Relaxed structures: F-43m InSb(110) on I-42d ZnSnSb2(110)

2 cells of InSb(110) on 1 of ZnSnSb2(110), with [1-1-2] along [1-11]; the film is strained by −3.4% and −3.7% in the plane and +2.9% along its normal. The learned potential PET-MAD placed the film on the substrate, for up to three pairs of terminations. DFT then relaxed up to 6 Å on each side of the interface, with the rest of the substrate held and the rest of the film rigid, and the same atoms of each slab alone.

The interface (20 In, 40 Sb, 10 Sn and 10 Zn atoms), relaxed in r2SCAN+rVV10:
80
Lattice="7.7172 0 0 -2.595 7.2678 0 0 0 57.6" pbc="T T F"
Sb -1.461 6.548 6.717
Sb 3.665 2.76 6.758
Zn 3.426 0.208 7.519
Sn 6.096 3.931 7.512
Sb 2.646 6.464 9.104
Zn -2.51 7.201 9.065
Sn 2.552 3.642 9.201
Sb -0.058 2.574 9.364
Sb -1.382 6.269 11.295
Sn 3.859 0 11.432
Zn -1.298 3.634 11.432
Sb 3.919 2.823 11.551
Sb 0.06 2.823 13.536
Sn 0 0 13.655
Zn 2.561 3.634 13.655
Sb 2.484 6.262 13.774
Sb 3.782 2.628 15.759
Zn 3.859 0 15.877
Sn -1.298 3.634 15.877
Sb -1.238 6.457 15.996
Sb 2.621 6.457 17.981
Zn 0 0 18.1
Sn 2.561 3.634 18.1
Sb -0.077 2.628 18.219
Sb -1.375 6.262 20.204
Sn 3.859 0 20.323
Zn -1.298 3.634 20.323
Sb 3.919 2.823 20.442
Sb 0.059 2.806 22.41
Zn 2.561 3.635 22.539
Sn 5.123 7.25 22.541
Sb 2.479 6.266 22.653
Sb 3.782 2.616 24.632
Sn 6.412 3.639 24.726
Zn 1.268 7.251 24.754
Sb -1.239 6.453 24.876
Sn 2.573 3.675 26.944
Sb 2.563 6.469 26.872
Sb -0.028 2.563 27.001
Zn 5.066 7.172 26.958
Sb -1.448 6.468 29.156
In 1.23 7.176 29.222
Sb 3.805 2.72 29.289
In -1.289 3.711 29.259
Sb -0.112 2.754 31.617
In 2.514 3.651 31.623
Sb 2.469 6.423 31.618
In 5.129 7.238 31.582
In 3.829 0.004 33.98
Sb 3.757 2.774 33.979
In 6.39 3.638 33.98
Sb -1.399 6.408 33.979
In 7.688 0.004 36.355
Sb -0.102 2.774 36.355
In 2.532 3.638 36.355
Sb 2.459 6.408 36.355
In 3.829 0.004 38.731
Sb 3.757 2.774 38.73
In 6.39 3.638 38.731
Sb -1.399 6.408 38.73
In 7.688 0.004 41.106
Sb -0.102 2.774 41.106
In 2.532 3.638 41.106
Sb 2.459 6.408 41.106
In 3.829 0.004 43.482
Sb 3.757 2.774 43.481
In 6.39 3.638 43.482
Sb -1.399 6.408 43.481
In 7.688 0.004 45.857
Sb -0.102 2.774 45.857
In 2.532 3.638 45.857
Sb 2.459 6.408 45.857
Sb 3.789 2.741 48.183
Sb -1.367 6.375 48.183
In -1.276 3.591 48.304
In 1.285 7.225 48.304
In 7.276 0.281 50.057
In 2.119 3.914 50.057
Sb -0.317 2.913 50.904
Sb 2.244 6.546 50.904

The strained slab of F-43m InSb(110) alone (20 In and 20 Sb atoms), relaxed in r2SCAN+rVV10:
40
Lattice="7.7172 0 0 -2.595 7.2678 0 0 0 35.84" pbc="T T F"
Sb 3.551 2.916 6.928
Sb -1.605 6.55 6.928
In 3.439 0.276 7.772
In 6 3.909 7.772
In 2.602 3.583 9.519
In -2.554 7.217 9.519
Sb -0.055 2.736 9.666
Sb 2.506 6.37 9.666
In 3.824 0.001 11.982
Sb 3.751 2.772 11.982
In 6.385 3.635 11.982
Sb -1.405 6.405 11.982
In 7.683 0.001 14.358
Sb -0.107 2.772 14.357
In 2.526 3.635 14.358
Sb 2.454 6.405 14.357
In 3.824 0.001 16.733
Sb 3.751 2.772 16.733
In 6.385 3.635 16.733
Sb -1.405 6.405 16.733
In 7.683 0.001 19.109
Sb -0.107 2.772 19.108
In 2.526 3.635 19.109
Sb 2.454 6.405 19.108
In 3.824 0.001 21.484
Sb 3.751 2.772 21.484
In 6.385 3.635 21.484
Sb -1.405 6.405 21.484
In 7.683 0.001 23.86
Sb -0.107 2.772 23.859
In 2.526 3.635 23.86
Sb 2.454 6.405 23.859
Sb 3.784 2.739 26.186
Sb -1.372 6.373 26.186
In -1.281 3.588 26.307
In 1.28 7.222 26.307
In 7.27 0.278 28.06
In 2.114 3.912 28.06
Sb -0.322 2.91 28.907
Sb 2.239 6.544 28.907
